Relaxed crystal structures

NpPd2Ge2 (I4/mmm), relaxed in PBE:
{"group": "I4/mmm", "cell": {"a": 4.226, "c": 10.479}, "sites": [["Np", "2a", 0, 0, 0], ["Pd", "4d", 0, 0.5, 0.25], ["Ge", "4e", 0, 0, 0.3832]]}

NpMgGe (P4/nmm), relaxed in PBE:
{"group": "P4/nmm", "origin": 2, "cell": {"a": 4.152, "c": 7.724}, "sites": [["Mg", "2a", 0.75, 0.25, 0], ["Ge", "2c", 0.25, 0.25, 0.2427], ["Np", "2c", 0.25, 0.25, 0.6307]]}

Np2AgAu3Ge4 (P-4m2), relaxed in r2SCAN:
{"group": "P-4m2", "cell": {"a": 4.338, "c": 10.729}, "sites": [["Np", "2g", 0, 0.5, 0.2526], ["Ag", "1a", 0, 0, 0], ["Au", "1b", 0.5, 0.5, 0], ["Au", "1c", 0.5, 0.5, 0.5], ["Au", "1d", 0, 0, 0.5], ["Ge", "2g", 0, 0.5, 0.6359], ["Ge", "2g", 0, 0.5, 0.8618]]}
